Relaxed structures from a DFT study of the I2 stacking fault on (0001) in a random wurtzite Ga0.75Al0.25N alloy

They can include metastable forms and reference structures, such as a clean host or a free molecule. Learned potentials proposed many of the starting structures, and made any amorphous part.

The alloy (18 Al, 54 Ga and 72 N atoms), relaxed in r2SCAN:
144
Lattice="9.4899 -5.479 0 0 10.9579 0 -1.5816 -0.9132 15.4322" pbc="T T T"
Ga 4.756 -2.759 0.314
Ga 7.907 -2.759 0.319
Ga 0.004 0 0.318
Ga 3.163 0 0.307
Ga 6.318 -0.009 0.328
Ga 7.89 2.742 0.35
Al 1.588 2.754 0.333
Ga 4.735 2.764 0.333
Ga 0.005 5.472 0.344
Al 3.171 5.481 0.336
Al 6.312 5.483 0.342
Ga 1.587 8.218 0.312
N 1.585 2.754 2.227
N 3.202 5.512 2.236
N 4.76 -2.785 2.272
N 7.902 -2.748 2.267
N -0.003 -0.008 2.267
N 3.182 -0.003 2.259
N 6.364 0.01 2.281
N 7.86 2.715 2.311
N 4.785 2.764 2.287
N -0.044 5.507 2.296
N 6.285 5.454 2.253
N 1.58 8.226 2.259
Ga 7.889 -4.579 2.904
Ga 3.177 -1.838 2.905
Ga 6.326 -1.827 2.926
Ga 1.588 0.918 2.892
Ga 4.765 0.922 2.911
Al 7.897 0.918 2.919
Ga -0.005 3.657 2.91
Ga 3.173 3.67 2.893
Al 6.326 3.663 2.9
Ga 1.584 6.391 2.892
Al 4.751 6.384 2.898
Ga -0.015 9.118 2.909
N 1.594 0.909 4.835
N 7.865 0.888 4.815
N 3.163 3.659 4.84
N 6.327 3.667 4.79
N 1.57 6.386 4.833
N 4.745 6.439 4.8
N 7.904 -4.522 4.855
N 3.206 -1.854 4.854
N 6.326 -1.826 4.894
N 4.791 0.891 4.864
N -0.042 3.632 4.863
N -0.002 9.125 4.855
Al 4.759 -2.741 5.461
Al 7.894 -2.734 5.467
Ga -0.002 0.006 5.476
Ga 3.181 -0.011 5.474
Al 6.336 -0.013 5.474
Ga 1.576 2.741 5.478
Ga 4.756 2.74 5.475
Ga 7.89 2.728 5.477
Ga -0.017 5.482 5.485
Ga 3.167 5.496 5.474
Ga 6.317 5.488 5.469
Ga 1.593 8.214 5.486
N 4.745 -2.745 7.36
N 7.911 -2.744 7.361
N 0.005 -0.012 7.421
N 3.173 -0.006 7.415
N 6.372 0.023 7.376
N 1.588 2.742 7.421
N 7.864 2.718 7.437
N 4.779 2.769 7.429
N 6.317 5.432 7.421
N -0.001 5.534 7.448
N 3.117 5.509 7.421
N 1.581 8.173 7.432
Ga 7.902 -4.569 8.039
Ga 6.327 -1.823 8.019
Ga 4.763 0.917 8.043
Al 7.905 0.919 8.031
Al 6.331 3.648 8.043
Ga -0.007 3.666 8.035
Ga 4.737 6.391 8.045
Ga 3.164 -1.84 8.057
Ga 1.59 0.909 8.063
Ga 3.17 3.671 8.054
Al 1.575 6.396 8.061
Ga -0.007 9.109 8.051
N 7.904 0.912 9.928
N 6.329 3.651 9.937
N 7.912 -4.574 9.985
N 3.127 -1.808 10.014
N 6.313 -1.837 9.971
N 1.624 0.895 10.011
N 4.701 0.892 9.995
N 0.003 3.654 9.978
N 3.163 3.71 10.003
N 1.624 6.423 9.971
N 4.707 6.379 9.992
N 0.042 9.1 9.999
Ga 4.725 -2.744 10.632
Ga 7.909 -2.739 10.619
Ga 0.013 -0.014 10.623
Al 3.162 -0.014 10.62
Ga 6.323 0.001 10.603
Ga 1.593 2.743 10.622
Ga 4.74 2.744 10.61
Ga 7.909 2.738 10.61
Ga 0.011 5.495 10.598
Al 3.156 5.498 10.611
Ga 6.315 5.476 10.62
Al 1.592 8.214 10.616
N 3.162 -0.052 12.521
N 6.328 -0.003 12.546
N 0.007 5.486 12.547
N 3.2 5.511 12.511
N 1.581 8.258 12.526
N 4.702 -2.767 12.59
N 7.912 -2.739 12.561
N -0.002 -0.044 12.57
N 1.591 2.739 12.566
N 4.748 2.74 12.556
N 7.938 2.766 12.565
N 6.291 5.505 12.571
Ga 7.913 -4.573 13.194
Al 3.152 -1.837 13.159
Ga 6.311 -1.837 13.186
Ga 1.587 0.898 13.187
Ga 4.73 0.902 13.176
Ga 7.906 0.921 13.186
Ga 0.007 3.658 13.21
Ga 3.171 3.681 13.195
Ga 6.328 3.662 13.203
Ga 1.597 6.409 13.172
Al 4.738 6.391 13.179
Al 0.014 9.123 13.161
N 3.159 -1.84 15.065
N 6.328 -1.835 15.128
N -1.532 0.938 15.146
N 1.549 0.942 15.143
N 4.726 0.913 15.122
N 7.895 0.913 15.132
N 1.582 6.345 15.127
N 4.751 6.336 15.085
N 0 9.125 15.06
N 0.045 3.64 15.174
N 3.162 3.709 15.156
N 6.281 3.676 15.158

The alloy (18 Al, 54 Ga and 72 N atoms), relaxed in r2SCAN:
144
Lattice="9.4899 -5.479 0 0 10.9579 0 0 1.8263 15.4322" pbc="T T T"
Al 7.886 -2.751 0.343
Ga 3.168 -0.014 0.301
Ga 6.318 -0.03 0.328
Ga 1.575 2.748 0.328
Ga 7.909 2.733 0.341
Ga 4.744 2.754 0.328
Ga 0.002 5.467 0.333
Al 3.169 5.5 0.33
Ga 6.322 5.508 0.326
Ga 1.593 8.218 0.327
Al 4.76 8.222 0.313
Ga 0 10.954 0.339
N 3.165 5.496 2.225
N 4.787 8.25 2.218
N 7.861 -2.773 2.254
N 6.332 -0.05 2.283
N 3.161 0.002 2.25
N 9.483 -0.006 2.278
N 1.573 2.735 2.275
N 4.761 2.743 2.276
N 7.949 2.75 2.292
N 6.368 5.504 2.281
N 9.448 5.451 2.303
N 1.541 8.248 2.283
Al 6.33 -1.839 2.899
Ga 9.463 -1.84 2.907
Ga 1.569 0.899 2.906
Ga 4.752 0.903 2.907
Ga 7.903 0.911 2.929
Ga 3.164 3.663 2.898
Ga 6.348 3.664 2.916
Al 9.484 3.657 2.918
Ga 1.577 6.401 2.91
Ga 4.756 6.41 2.886
Al 7.912 6.397 2.897
Ga 3.169 9.127 2.885
N 6.326 -1.782 4.801
N 9.45 3.628 4.815
N 3.174 3.652 4.839
N 4.746 6.399 4.835
N 7.911 6.405 4.788
N 3.154 9.125 4.827
N 9.483 -1.782 4.858
N 1.581 0.907 4.853
N 4.785 0.886 4.856
N 7.906 0.914 4.897
N 6.374 3.632 4.867
N 1.541 6.374 4.863
Ga 7.898 -2.732 5.47
Ga 3.174 -0.006 5.485
Al 6.339 -0.002 5.461
Al 9.476 0.006 5.467
Ga 1.578 2.746 5.476
Ga 4.762 2.73 5.474
Al 7.919 2.727 5.474
Ga 3.159 5.483 5.479
Ga 6.338 5.481 5.475
Ga 9.474 5.467 5.477
Ga 1.567 8.223 5.486
Ga 4.748 8.235 5.474
N 7.898 -2.787 7.422
N 3.162 -0.046 7.431
N 6.326 -0.006 7.36
N 1.586 2.727 7.421
N 4.755 2.734 7.415
N 7.954 2.762 7.376
N 0.003 5.474 7.361
N 3.17 5.482 7.423
N 6.36 5.508 7.429
N 9.446 5.457 7.437
N 4.698 8.248 7.42
N 1.582 8.274 7.448
Ga 6.318 -1.827 8.045
Ga 9.483 -1.83 8.038
Ga 7.909 0.917 8.018
Ga 6.345 3.656 8.042
Al 9.487 3.658 8.031
Ga 1.574 6.406 8.035
Al 7.913 6.388 8.043
Ga 1.575 0.891 8.051
Ga 4.745 0.9 8.056
Ga 3.171 3.648 8.063
Ga 4.752 6.411 8.055
Al 3.158 9.136 8.062
N 9.486 3.649 9.928
N 7.91 6.39 9.938
N 6.287 -1.838 9.991
N 1.624 0.883 9.998
N 4.708 0.931 10.012
N 7.895 0.902 9.969
N 0.001 3.644 9.985
N 3.204 3.632 10.012
N 6.285 3.629 9.996
N 1.583 6.394 9.979
N 4.745 6.451 10.004
N 3.208 9.165 9.971
Ga 7.892 -2.742 10.62
Al 3.173 -0.003 10.618
Ga 6.307 -0.002 10.63
Ga 9.489 -0.001 10.62
Ga 1.59 2.726 10.626
Al 4.745 2.723 10.619
Ga 7.906 2.737 10.606
Ga 3.173 5.481 10.616
Ga 6.322 5.481 10.609
Ga 1.597 8.237 10.598
Al 4.738 8.239 10.616
Ga 0.003 10.955 10.606
N 3.161 0.043 12.528
N 4.747 2.684 12.519
N 1.6 8.232 12.546
N 4.783 8.253 12.518
N 7.86 -2.715 12.571
N 6.283 -0.021 12.584
N 1.568 2.697 12.577
N 7.915 2.729 12.552
N 0.003 5.476 12.563
N 3.171 5.475 12.557
N 6.328 5.473 12.555
N 0.034 10.981 12.557
Al 6.317 -1.814 13.188
Ga 9.478 -1.836 13.204
Al 1.591 0.905 13.165
Al 4.733 0.902 13.164
Ga 7.894 0.895 13.2
Ga 3.169 3.634 13.173
Ga 6.316 3.635 13.179
Ga 1.591 6.4 13.194
Ga 4.749 6.416 13.185
Ga 7.913 6.396 13.186
Ga 0.006 9.138 13.182
Ga 3.186 9.156 13.188
N 6.325 -1.776 15.099
N 1.575 0.909 15.066
N 4.74 0.863 15.071
N 6.322 3.638 15.13
N 3.163 3.653 15.12
N 1.629 6.424 15.145
N 4.711 6.43 15.142
N 7.898 6.392 15.129
N 0.003 9.125 15.125
N 9.444 -1.804 15.16
N 7.913 0.859 15.151
N 3.213 9.121 15.157

The alloy (18 Al, 54 Ga and 72 N atoms), relaxed in r2SCAN:
144
Lattice="9.4899 -5.479 0 0 10.9579 0 1.5816 -0.9132 15.4322" pbc="T T T"
Ga 7.906 -2.773 0.331
Ga 4.757 -2.739 0.298
Ga 3.156 0.001 0.304
Ga 6.314 0.003 0.318
Ga 9.491 -0.006 0.344
Ga 1.589 2.728 0.329
Al 4.75 2.759 0.33
Ga 7.897 2.757 0.337
Ga 3.173 5.479 0.337
Al 6.337 5.485 0.329
Al 9.486 5.466 0.342
Ga 1.57 8.227 0.337
N 4.745 -2.73 2.248
N 4.745 2.757 2.225
N 6.365 5.513 2.231
N 7.917 -2.791 2.286
N 3.154 -0.007 2.256
N 6.337 -0.001 2.268
N 9.529 0.011 2.294
N 1.578 2.735 2.275
N 7.946 2.76 2.29
N 9.451 5.445 2.253
N 3.121 5.511 2.291
N 1.536 8.196 2.3
Ga 6.336 -1.837 2.909
Ga 9.487 -1.829 2.929
Ga 1.56 0.9 2.903
Ga 4.743 0.922 2.891
Ga 7.925 0.92 2.916
Ga 3.159 3.663 2.913
Ga 6.335 3.67 2.891
Al 9.491 3.657 2.899
Al 1.574 6.4 2.918
Ga 4.749 6.393 2.888
Al 7.916 6.378 2.9
Ga 3.15 9.12 2.901
N 7.91 -4.523 4.802
N 4.755 0.911 4.834
N 6.327 3.659 4.838
N 9.492 3.665 4.789
N 1.541 6.369 4.815
N 4.735 6.387 4.83
N 3.163 9.126 4.849
N 6.369 -1.854 4.857
N 9.489 -1.826 4.897
N 7.954 0.89 4.867
N 1.578 0.957 4.855
N 3.123 3.635 4.865
Ga 9.482 -5.472 5.47
Ga 4.756 -2.744 5.485
Al 7.922 -2.742 5.461
Ga 3.161 0.006 5.476
Ga 6.342 -0.01 5.474
Al 9.5 -0.013 5.474
Al 1.568 2.744 5.468
Ga 4.74 2.741 5.479
Ga 7.919 2.74 5.475
Ga 3.148 5.484 5.486
Ga 6.33 5.496 5.474
Ga 1.566 8.208 5.477
N 7.908 -2.746 7.36
N 3.169 -0.013 7.42
N 6.336 -0.005 7.415
N 9.535 0.023 7.376
N 1.585 2.734 7.361
N 4.751 2.742 7.422
N 7.942 2.769 7.428
N 9.48 5.432 7.422
N 3.163 5.535 7.45
N 6.28 5.509 7.421
N 1.538 8.197 7.436
N 4.743 8.174 7.431
Ga 9.491 -1.823 8.019
Ga 1.576 0.909 8.038
Ga 7.927 0.917 8.042
Al 9.495 3.648 8.042
Ga 3.156 3.666 8.036
Al 1.578 6.399 8.031
Ga 7.9 6.391 8.045
Ga 6.327 -1.84 8.056
Ga 4.753 0.909 8.063
Ga 6.334 3.67 8.054
Al 4.739 6.397 8.062
Ga 3.156 9.11 8.052
N 9.494 3.65 9.936
N 1.575 6.391 9.928
N 6.289 -1.807 10.014
N 9.476 -1.837 9.971
N 1.586 0.902 9.984
N 4.787 0.895 10.011
N 7.867 0.893 9.994
N 3.165 3.652 9.979
N 6.328 3.71 10.003
N 4.788 6.425 9.972
N 7.868 6.378 9.992
N 3.204 9.102 9.998
Al 4.752 -2.74 10.617
Ga 7.888 -2.744 10.631
Ga 3.178 -0.014 10.628
Al 6.328 -0.013 10.617
Ga 9.485 0 10.607
Ga 1.579 2.735 10.618
Ga 4.758 2.743 10.619
Ga 7.907 2.744 10.612
Ga 3.173 5.496 10.593
Al 6.318 5.496 10.614
Ga 9.476 5.474 10.617
Ga 1.584 8.217 10.612
N 4.738 -2.691 12.528
N 6.333 -0.049 12.514
N 3.168 5.488 12.539
N 6.357 5.507 12.516
N 9.448 -5.455 12.565
N 7.861 -2.766 12.588
N 3.166 -0.042 12.578
N 9.49 -0.006 12.553
N 1.578 2.729 12.561
N 4.758 2.74 12.563
N 7.92 2.741 12.557
N 1.615 8.245 12.565
Al 3.172 -1.831 13.18
Al 6.314 -1.831 13.152
Ga 9.472 -1.842 13.192
Ga 1.58 0.893 13.199
Ga 4.761 0.9 13.184
Ga 7.895 0.905 13.186
Ga 3.164 3.656 13.184
Ga 6.34 3.675 13.198
Ga 9.499 3.666 13.206
Ga 1.581 6.399 13.185
Ga 4.754 6.416 13.165
Al 7.897 6.392 13.176
N 6.319 -1.825 15.053
N 9.487 -1.843 15.14
N 4.797 0.942 15.138
N 7.869 0.941 15.142
N 3.168 3.649 15.127
N 7.906 6.339 15.079
N 1.567 6.391 15.128
N 4.737 6.396 15.116
N 3.118 9.151 15.091
N 1.592 0.857 15.151
N 6.375 3.645 15.166
N 9.491 3.7 15.164

The alloy (18 Al, 54 Ga and 72 N atoms), relaxed in r2SCAN:
144
Lattice="9.4899 -5.479 0 0 10.9579 0 0 -1.8263 15.4325" pbc="T T T"
Al 7.882 -4.556 0.32
Ga 3.167 -1.832 0.302
Ga 6.315 -1.846 0.299
Ga 1.576 0.914 0.308
Ga 4.744 0.91 0.314
Ga 7.916 0.921 0.346
Ga 0.002 3.651 0.341
Al 3.172 3.653 0.311
Ga 6.324 3.675 0.34
Ga 1.596 6.381 0.329
Al 4.761 6.382 0.312
Ga 0.001 9.147 0.322
N 7.859 -4.574 2.226
N 3.168 3.64 2.208
N 4.785 6.358 2.215
N 3.159 -1.842 2.254
N 6.325 -1.825 2.251
N 9.481 -1.778 2.294
N 1.572 0.909 2.257
N 4.759 0.908 2.262
N 7.952 0.947 2.303
N 9.452 3.638 2.277
N 6.372 3.679 2.302
N 1.542 6.363 2.282
Ga 9.464 -5.473 2.892
Ga 4.75 -2.765 2.89
Ga 7.906 -2.743 2.914
Ga 3.165 -0.006 2.893
Ga 6.352 0.003 2.907
Al 9.481 0.008 2.916
Ga 1.58 2.748 2.9
Ga 4.759 2.748 2.89
Al 7.908 2.745 2.899
Ga 3.169 5.471 2.871
Al 6.328 5.483 2.891
Ga 1.565 8.208 2.899
N 9.484 -5.424 4.849
N 4.787 -2.772 4.844
N 3.175 -0.008 4.837
N 9.446 -0.025 4.813
N 4.746 2.742 4.839
N 7.908 2.752 4.79
N 3.152 5.472 4.817
N 6.325 5.536 4.795
N 1.578 8.215 4.849
N 7.907 -2.74 4.89
N 6.377 -0.027 4.862
N 1.541 2.721 4.858
Al 6.34 -3.65 5.467
Al 9.476 -3.643 5.473
Ga 1.574 -0.905 5.474
Ga 4.763 -0.929 5.47
Al 7.919 -0.929 5.48
Ga 3.157 1.826 5.477
Ga 6.338 1.823 5.476
Ga 9.473 1.815 5.478
Ga 1.566 4.569 5.481
Ga 4.749 4.584 5.467
Ga 7.898 4.58 5.462
Ga 3.173 7.299 5.48
N 6.326 -3.657 7.363
N 1.584 -0.926 7.419
N 4.755 -0.921 7.413
N 7.954 -0.891 7.379
N 0.002 1.823 7.363
N 3.168 1.827 7.421
N 9.446 1.804 7.436
N 6.361 1.853 7.428
N 7.897 4.519 7.416
N 1.582 4.621 7.445
N 4.699 4.595 7.415
N 3.162 7.26 7.428
Ga 9.482 -5.483 8.037
Ga 7.908 -2.736 8.023
Ga 6.344 0.003 8.042
Al 9.489 0.006 8.03
Al 7.913 2.735 8.039
Ga 1.575 2.754 8.034
Ga 4.751 2.757 8.049
Ga 6.317 5.477 8.042
Ga 1.575 8.196 8.05
Ga 4.744 -2.753 8.058
Ga 3.17 -0.006 8.06
Al 3.158 5.483 8.058
N 9.488 -0.002 9.927
N 7.911 2.738 9.934
N 7.893 -2.75 9.973
N 4.709 -2.72 10.015
N 0.002 -0.009 9.983
N 3.204 -0.021 10.009
N 6.284 -0.021 9.994
N 1.582 2.741 9.977
N 4.745 2.797 9.999
N 3.207 5.511 9.969
N 6.286 5.467 9.988
N 1.625 8.189 9.998
Ga 6.306 -3.657 10.633
Ga 9.488 -3.655 10.617
Ga 1.592 -0.926 10.626
Al 4.745 -0.926 10.619
Ga 7.906 -0.911 10.602
Ga 3.174 1.828 10.613
Ga 6.323 1.831 10.608
Ga 1.596 4.582 10.596
Al 4.737 4.583 10.611
Ga 7.892 4.563 10.614
Ga 0.003 7.304 10.606
Al 3.173 7.301 10.616
N 4.75 -0.961 12.519
N 7.915 -0.914 12.545
N 1.595 4.572 12.545
N 4.78 4.593 12.511
N 3.163 7.346 12.526
N 6.283 -3.679 12.593
N 9.487 -3.657 12.56
N 1.573 -0.953 12.578
N 3.171 1.822 12.553
N 6.332 1.828 12.555
N 7.862 4.592 12.561
N 0.034 7.333 12.559
Ga 9.477 -5.489 13.2
Al 4.733 -2.744 13.158
Ga 7.893 -2.745 13.191
Ga 3.171 -0.015 13.183
Ga 6.32 -0.008 13.181
Ga 1.585 2.738 13.194
Ga 4.749 2.759 13.192
Ga 7.915 2.752 13.195
Ga 0.007 5.488 13.184
Ga 3.184 5.496 13.177
Al 6.314 5.478 13.185
Al 1.596 8.211 13.166
N 4.742 -2.737 15.057
N 7.907 -2.735 15.133
N 3.164 0.041 15.132
N 6.332 0.015 15.13
N 1.616 2.71 15.141
N 7.907 2.789 15.142
N 6.317 5.429 15.093
N 0.013 5.483 15.124
N 3.211 5.45 15.133
N 1.587 8.215 15.065
N 9.438 -5.498 15.152
N 4.709 2.76 15.151

The alloy (18 Al, 54 Ga and 72 N atoms), relaxed in r2SCAN:
144
Lattice="9.4899 -5.479 0 0 10.9579 0 1.5816 0.9132 15.4322" pbc="T T T"
Ga 6.318 -1.854 0.304
Ga 9.49 -1.831 0.34
Ga 1.575 0.914 0.316
Ga 4.739 0.904 0.314
Ga 7.91 0.916 0.33
Al 3.169 3.658 0.314
Ga 6.32 3.667 0.32
Ga 9.5 3.673 0.333
Ga 1.598 6.393 0.336
Al 4.756 6.382 0.302
Al 7.894 6.403 0.327
Ga 3.161 9.125 0.31
N 3.159 3.651 2.211
N 4.749 6.385 2.2
N 7.95 6.425 2.24
N 6.359 -1.864 2.261
N 9.451 -1.836 2.293
N 1.544 0.895 2.273
N 4.742 0.89 2.262
N 7.913 0.919 2.275
N 6.341 3.654 2.269
N 9.535 3.692 2.294
N 1.575 6.441 2.289
N 3.119 9.104 2.266
Al 7.909 -2.746 2.897
Ga 3.145 -0.014 2.899
Ga 6.334 -0.023 2.902
Ga 9.494 0.003 2.932
Ga 1.578 2.741 2.896
Ga 4.745 2.735 2.885
Ga 7.935 2.751 2.911
Ga 3.163 5.482 2.89
Ga 6.344 5.497 2.88
Al 9.481 5.492 2.883
Al 1.57 8.228 2.909
Ga 4.736 8.208 2.877
N 7.905 -2.69 4.801
N 3.157 -0.007 4.849
N 4.756 2.731 4.83
N 3.122 5.457 4.85
N 6.329 5.486 4.831
N 9.484 5.494 4.777
N 1.534 8.193 4.808
N 4.726 8.209 4.821
N 6.369 -0.034 4.855
N 9.491 0.001 4.903
N 7.958 2.716 4.866
N 1.584 2.79 4.852
Ga 9.483 -3.64 5.461
Ga 4.752 -0.921 5.482
Al 7.923 -0.914 5.471
Ga 3.161 1.831 5.476
Ga 6.345 1.812 5.47
Al 9.499 1.813 5.484
Al 1.571 4.573 5.475
Ga 4.74 4.566 5.47
Ga 7.918 4.567 5.475
Ga 3.142 7.306 5.48
Ga 6.326 7.323 5.469
Ga 1.559 10.035 5.472
N 9.481 -3.699 7.415
N 4.743 -0.959 7.429
N 7.909 -0.918 7.366
N 3.169 1.813 7.42
N 6.337 1.821 7.413
N 9.536 1.85 7.382
N 1.586 4.562 7.365
N 4.751 4.568 7.416
N 7.942 4.596 7.427
N 6.279 7.336 7.417
N 3.162 7.36 7.444
N 1.537 10.024 7.432
Ga 7.9 -2.742 8.042
Ga 3.156 -0.023 8.049
Ga 9.491 0.004 8.023
Ga 1.576 2.735 8.037
Ga 7.925 2.744 8.043
Ga 3.159 5.493 8.034
Ga 6.333 5.497 8.05
Al 9.495 5.475 8.039
Al 1.58 8.226 8.03
Ga 6.326 -0.013 8.057
Ga 4.753 2.735 8.06
Al 4.738 8.222 8.058
N 9.493 5.477 9.934
N 1.579 8.218 9.927
N 7.868 -2.753 9.988
N 3.206 -0.03 9.997
N 6.29 0.019 10.014
N 9.475 -0.011 9.973
N 1.584 2.73 9.982
N 4.786 2.72 10.008
N 7.865 2.719 9.996
N 3.165 5.48 9.977
N 6.326 5.535 10
N 4.788 8.25 9.969
Ga 9.474 -3.656 10.614
Al 4.755 -0.917 10.615
Ga 7.887 -0.919 10.633
Ga 3.175 1.813 10.624
Al 6.326 1.813 10.619
Ga 9.488 1.828 10.602
Ga 1.581 4.564 10.617
Ga 4.755 4.568 10.615
Ga 7.905 4.572 10.609
Ga 3.177 7.322 10.597
Al 6.319 7.323 10.61
Ga 1.585 10.044 10.608
N 4.745 -0.871 12.524
N 6.328 1.776 12.519
N 9.498 1.825 12.545
N 3.175 7.313 12.546
N 6.363 7.333 12.511
N 9.445 -3.628 12.561
N 7.864 -0.942 12.593
N 3.156 1.786 12.574
N 1.58 4.562 12.559
N 4.75 4.562 12.556
N 7.915 4.568 12.557
N 1.617 10.073 12.56
Al 7.897 -2.744 13.186
Al 3.179 -0.006 13.165
Al 6.314 -0.008 13.161
Ga 9.474 -0.009 13.188
Ga 1.571 2.728 13.196
Ga 4.751 2.724 13.186
Ga 7.899 2.729 13.175
Ga 3.165 5.481 13.199
Ga 6.329 5.499 13.189
Ga 9.499 5.492 13.199
Ga 1.588 8.23 13.188
Ga 4.765 8.238 13.174
N 11.026 -2.759 15.143
N 3.173 0.001 15.06
N 6.324 -0.006 15.063
N 9.488 -0.003 15.128
N 7.906 2.746 15.12
N 4.742 2.783 15.138
N 6.287 5.5 15.146
N 1.591 8.227 15.131
N 4.792 8.194 15.126
N 7.904 8.159 15.096
N 3.193 5.458 15.151
N 9.492 5.527 15.15

The alloy (18 Al, 54 Ga and 72 N atoms), relaxed in r2SCAN:
144
Lattice="9.4899 -5.479 0 0 10.9579 0 -1.5816 0.9132 15.432" pbc="T T T"
Ga 6.308 -1.845 0.31
Ga 1.578 0.907 0.308
Ga 4.74 0.912 0.317
Ga 7.906 0.92 0.343
Ga 0.004 3.644 0.327
Al 3.176 3.658 0.313
Ga 6.323 3.675 0.339
Ga 1.601 6.381 0.32
Al 4.764 6.394 0.323
Al 7.885 6.399 0.315
Ga -0.002 9.139 0.323
Ga 3.172 9.125 0.31
N 3.181 3.652 2.212
N 4.795 6.421 2.236
N 7.863 6.38 2.22
N 6.279 -1.84 2.27
N 1.578 0.894 2.259
N 4.747 0.912 2.265
N 7.898 0.962 2.294
N -0.007 3.654 2.272
N 6.368 3.688 2.299
N 1.585 6.384 2.266
N -0.042 9.106 2.277
N 3.197 9.099 2.264
Ga 7.89 -2.745 2.893
Ga 3.168 -0.02 2.904
Ga 6.325 -0.004 2.924
Ga 1.595 2.738 2.884
Ga 4.766 2.748 2.9
Al 7.896 2.75 2.912
Ga -0.009 5.487 2.915
Ga 3.193 5.484 2.878
Al 6.327 5.493 2.878
Ga 1.575 8.218 2.89
Al 4.744 8.208 2.894
Ga -0.027 10.954 2.887
N 4.742 -2.691 4.798
N 7.906 -2.691 4.85
N 1.6 2.733 4.83
N 7.863 2.714 4.811
N 3.172 5.481 4.83
N 6.327 5.495 4.773
N 1.565 8.214 4.832
N -0.007 10.957 4.84
N 3.206 -0.032 4.855
N 6.326 -0.002 4.898
N 4.795 2.714 4.857
N -0.044 5.459 4.87
Ga 6.318 -3.642 5.462
Ga 1.587 -0.915 5.482
Al 4.758 -0.916 5.469
Al 7.894 -0.908 5.478
Ga -0.002 1.835 5.471
Ga 3.184 1.813 5.472
Al 6.337 1.811 5.48
Ga 1.58 4.567 5.472
Ga 4.761 4.564 5.472
Ga 7.889 4.557 5.471
Ga -0.02 7.309 5.488
Ga 3.164 7.321 5.468
N 4.744 -0.918 7.365
N 7.91 -0.918 7.367
N 0.005 1.815 7.416
N 3.174 1.821 7.414
N 6.371 1.849 7.379
N 7.864 4.545 7.431
N 1.588 4.568 7.417
N 4.78 4.594 7.425
N 3.115 7.334 7.416
N 6.316 7.258 7.416
N 1.578 10.002 7.429
N -0.002 7.361 7.45
Ga 7.902 -2.745 8.037
Ga 6.326 0.003 8.023
Ga 4.762 2.744 8.043
Al 7.905 2.747 8.03
Ga -0.006 5.492 8.034
Ga 3.17 5.497 8.049
Al 6.331 5.475 8.039
Ga 4.735 8.216 8.042
Ga -0.008 10.937 8.049
Ga 3.162 -0.013 8.057
Ga 1.589 2.735 8.06
Al 1.576 8.223 8.058
N 7.905 2.738 9.927
N 6.33 5.477 9.934
N 7.911 -2.749 9.983
N 3.127 0.019 10.015
N 6.312 -0.011 9.974
N 1.622 2.719 10.008
N 4.702 2.719 9.995
N 0.002 5.479 9.978
N 3.164 5.536 9.998
N 4.705 8.206 9.988
N 1.626 8.251 9.969
N 0.042 10.928 9.997
Al 1.591 -0.917 10.615
Ga 4.724 -0.918 10.633
Ga 7.906 -0.915 10.618
Ga 0.012 1.813 10.626
Al 3.163 1.814 10.618
Ga 6.324 1.828 10.604
Ga 1.594 4.568 10.614
Ga 4.741 4.572 10.609
Ga 7.911 4.564 10.608
Ga 0.014 7.322 10.596
Al 3.156 7.323 10.61
Ga 6.31 7.302 10.614
N 1.581 -0.872 12.525
N 3.167 1.779 12.518
N 6.332 1.824 12.547
N 0.014 7.312 12.546
N 3.2 7.333 12.51
N 4.7 -0.94 12.592
N 7.904 -0.918 12.561
N -0.007 1.784 12.578
N 1.592 4.563 12.555
N 4.749 4.569 12.556
N 7.943 4.591 12.56
N 6.279 7.33 12.56
Ga 7.896 -2.753 13.196
Al 3.151 -0.004 13.158
Ga 6.309 -0.008 13.193
Ga 1.59 2.725 13.184
Ga 4.736 2.733 13.18
Ga 7.914 2.746 13.185
Ga 0.005 5.477 13.192
Ga 3.168 5.503 13.195
Ga 6.334 5.49 13.194
Ga 1.604 8.237 13.175
Al 4.732 8.218 13.185
Al 0.015 10.948 13.168
N 7.861 -2.766 15.146
N 3.16 0.005 15.056
N 6.321 0 15.138
N 7.918 2.735 15.126
N 1.581 2.784 15.134
N 4.744 2.756 15.126
N 0.037 5.448 15.139
N 6.326 5.525 15.139
N 1.634 8.192 15.128
N 4.739 8.17 15.094
N 0.008 10.947 15.069
N 3.13 5.51 15.157
